Relaxed structures: P63/mmc Zn(0001) on Fm-3m K2Te(111)

19 cells of Zn(0001) on 4 of K2Te(111), with [7-810] along [10-1]; the film is strained by +0.4% and +0.4% in the plane and −1.3% along its normal. The learned potential PET-MAD placed the film on the substrate, for up to three pairs of terminations. DFT then relaxed up to 6 Å on each side of the interface, with the rest of the substrate held and the rest of the film rigid, and the same atoms of each slab alone.

The interface (K32Te16Zn95), relaxed in r2SCAN+rVV10:
143
Lattice="11.4991 0 0 -5.7496 9.9585 0 0 0 43.2" pbc="T T F"
K -0.001 3.322 7.496
K 5.748 3.322 7.496
K -2.876 8.302 7.496
K 2.874 8.302 7.496
Te 0 0.001 8.601
Te 5.75 0.001 8.601
Te -2.875 4.98 8.601
Te 2.875 4.98 8.601
K 2.883 1.669 9.814
K 8.633 1.669 9.814
K 0.008 6.648 9.814
K 5.758 6.648 9.814
K 0 0 12.148
K 5.75 0 12.148
K -2.875 4.979 12.148
K 2.875 4.979 12.148
Te 2.875 1.66 13.322
Te 8.624 1.66 13.322
Te 0 6.639 13.322
Te 5.75 6.639 13.322
K 0 3.32 14.495
K 5.75 3.32 14.495
K -2.875 8.299 14.495
K 2.875 8.299 14.495
K 2.875 1.66 16.843
K 8.624 1.66 16.843
K 0 6.639 16.843
K 5.75 6.639 16.843
Te 0 3.32 18.016
Te 5.75 3.32 18.016
Te -2.875 8.299 18.016
Te 2.875 8.299 18.016
K 0 0 19.19
K 5.75 0 19.19
K -2.875 4.979 19.19
K 2.875 4.979 19.19
K 5.726 3.3 21.547
K -2.873 8.259 21.545
K 2.881 8.281 21.548
K -0.006 3.297 21.584
Te -0.003 9.932 22.463
Te 0.063 0.025 22.74
Te 8.633 4.865 22.741
Te 2.787 4.979 22.745
K 8.552 1.501 23.547
K 3.018 1.634 23.554
K 5.75 6.61 23.642
K -0.083 6.74 23.558
Zn 0.239 0.555 25.649
Zn -2.469 4.374 25.666
Zn 2.183 4.819 25.661
Zn -0.018 3.241 26.277
Zn 4.507 3.769 26.432
Zn -2.731 6.904 26.442
Zn 3.924 9.027 26.438
Zn 7.247 0.084 26.473
Zn 4.836 1.162 26.475
Zn 6.979 2.749 26.464
Zn 1.803 7.395 26.465
Zn -0.634 8.495 26.497
Zn -3.083 9.559 26.458
Zn 9.409 1.735 26.562
Zn 2.336 2.221 26.567
Zn 6.674 5.342 26.574
Zn -0.294 5.797 26.562
Zn 4.196 6.367 26.574
Zn 6.329 8.007 26.576
Zn 8.767 0.278 28.799
Zn 1.769 0.81 28.805
Zn 6.338 1.327 28.809
Zn -0.61 1.861 28.77
Zn 3.904 2.39 28.815
Zn 8.466 2.915 28.814
Zn 1.471 3.433 28.771
Zn 6.039 3.941 28.799
Zn -0.931 4.449 28.766
Zn 3.583 4.977 28.795
Zn 8.173 5.505 28.799
Zn 1.195 6.02 28.811
Zn 5.726 6.568 28.847
Zn -1.239 7.077 28.81
Zn 3.293 7.609 28.807
Zn -3.655 8.155 28.808
Zn 0.888 8.661 28.812
Zn 5.418 9.219 28.806
Zn -1.54 9.717 28.807
Zn 7.239 0.11 31.101
Zn 0.279 0.634 31.101
Zn 4.819 1.158 31.101
Zn 9.358 1.683 31.101
Zn 2.398 2.207 31.101
Zn 6.937 2.731 31.101
Zn -0.023 3.255 31.101
Zn 4.516 3.779 31.101
Zn -2.444 4.303 31.101
Zn 2.095 4.827 31.101
Zn 6.634 5.351 31.101
Zn -0.326 5.876 31.101
Zn 4.213 6.4 31.101
Zn -2.747 6.924 31.101
Zn 1.793 7.448 31.101
Zn 6.332 7.972 31.101
Zn -0.628 8.496 31.101
Zn 3.911 9.02 31.101
Zn -3.049 9.544 31.101
Zn 8.752 0.287 33.377
Zn 1.792 0.811 33.377
Zn 6.332 1.335 33.377
Zn -0.628 1.859 33.377
Zn 3.911 2.384 33.377
Zn 8.45 2.908 33.377
Zn 1.49 3.432 33.377
Zn 6.029 3.956 33.377
Zn -0.931 4.48 33.377
Zn 3.608 5.004 33.377
Zn 8.147 5.528 33.377
Zn 1.187 6.052 33.377
Zn 5.726 6.577 33.377
Zn -1.234 7.101 33.377
Zn 3.306 7.625 33.377
Zn -3.655 8.149 33.377
Zn 0.885 8.673 33.377
Zn 5.424 9.197 33.377
Zn -1.536 9.721 33.377
Zn 7.233 0.11 35.74
Zn 0.273 0.634 35.74
Zn 4.812 1.158 35.74
Zn 9.351 1.683 35.74
Zn 2.391 2.207 35.74
Zn 6.93 2.731 35.74
Zn -0.03 3.255 35.74
Zn 4.51 3.779 35.74
Zn -2.45 4.303 35.74
Zn 2.089 4.827 35.74
Zn 6.628 5.351 35.74
Zn -0.332 5.876 35.74
Zn 4.207 6.4 35.74
Zn -2.753 6.924 35.74
Zn 1.786 7.448 35.74
Zn 6.325 7.972 35.74
Zn -0.635 8.496 35.74
Zn 3.904 9.02 35.74
Zn -3.056 9.544 35.74

The strained slab of P63/mmc Zn(0001) alone (Zn95), relaxed in r2SCAN+rVV10:
95
Lattice="11.4991 0 0 -5.7496 9.9585 0 0 0 22.4" pbc="T T F"
Zn 7.24 0.096 6.565
Zn 0.28 0.62 6.565
Zn 4.82 1.144 6.565
Zn 9.359 1.668 6.565
Zn 2.399 2.192 6.565
Zn 6.938 2.716 6.565
Zn -0.022 3.241 6.565
Zn 4.517 3.765 6.565
Zn -2.443 4.289 6.565
Zn 2.096 4.813 6.565
Zn 6.635 5.337 6.565
Zn -0.325 5.861 6.565
Zn 4.214 6.385 6.565
Zn -2.746 6.91 6.565
Zn 1.793 7.434 6.565
Zn 6.333 7.958 6.565
Zn -0.627 8.482 6.565
Zn 3.912 9.006 6.565
Zn -3.048 9.53 6.565
Zn 8.752 0.269 8.927
Zn 1.792 0.793 8.927
Zn 6.331 1.317 8.927
Zn -0.629 1.842 8.927
Zn 3.91 2.366 8.927
Zn 8.45 2.89 8.927
Zn 1.49 3.414 8.927
Zn 6.029 3.938 8.927
Zn -0.931 4.462 8.927
Zn 3.608 4.986 8.927
Zn 8.147 5.511 8.927
Zn 1.187 6.035 8.927
Zn 5.726 6.559 8.927
Zn -1.234 7.083 8.927
Zn 3.305 7.607 8.927
Zn -3.655 8.131 8.927
Zn 0.884 8.655 8.927
Zn 5.423 9.179 8.927
Zn -1.537 9.704 8.927
Zn 7.244 0.093 11.196
Zn 0.284 0.617 11.196
Zn 4.823 1.141 11.196
Zn 9.362 1.665 11.196
Zn 2.402 2.189 11.196
Zn 6.941 2.713 11.196
Zn -0.019 3.238 11.196
Zn 4.521 3.762 11.196
Zn -2.439 4.286 11.196
Zn 2.1 4.81 11.196
Zn 6.639 5.334 11.196
Zn -0.321 5.858 11.196
Zn 4.218 6.382 11.196
Zn -2.742 6.907 11.196
Zn 1.797 7.431 11.196
Zn 6.336 7.955 11.196
Zn -0.624 8.479 11.196
Zn 3.915 9.003 11.196
Zn -3.045 9.527 11.196
Zn 8.757 0.27 13.472
Zn 1.797 0.794 13.472
Zn 6.336 1.318 13.472
Zn -0.624 1.842 13.472
Zn 3.915 2.366 13.472
Zn 8.454 2.89 13.472
Zn 1.494 3.414 13.472
Zn 6.034 3.939 13.472
Zn -0.926 4.463 13.472
Zn 3.613 4.987 13.472
Zn 8.152 5.511 13.472
Zn 1.192 6.035 13.472
Zn 5.731 6.559 13.472
Zn -1.229 7.083 13.472
Zn 3.31 7.608 13.472
Zn -3.65 8.132 13.472
Zn 0.889 8.656 13.472
Zn 5.428 9.18 13.472
Zn -1.532 9.704 13.472
Zn 7.238 0.093 15.835
Zn 0.278 0.617 15.835
Zn 4.817 1.141 15.835
Zn 9.356 1.665 15.835
Zn 2.396 2.189 15.835
Zn 6.935 2.713 15.835
Zn -0.025 3.238 15.835
Zn 4.514 3.762 15.835
Zn -2.446 4.286 15.835
Zn 2.093 4.81 15.835
Zn 6.632 5.334 15.835
Zn -0.328 5.858 15.835
Zn 4.212 6.382 15.835
Zn -2.748 6.907 15.835
Zn 1.791 7.431 15.835
Zn 6.33 7.955 15.835
Zn -0.63 8.479 15.835
Zn 3.909 9.003 15.835
Zn -3.051 9.527 15.835
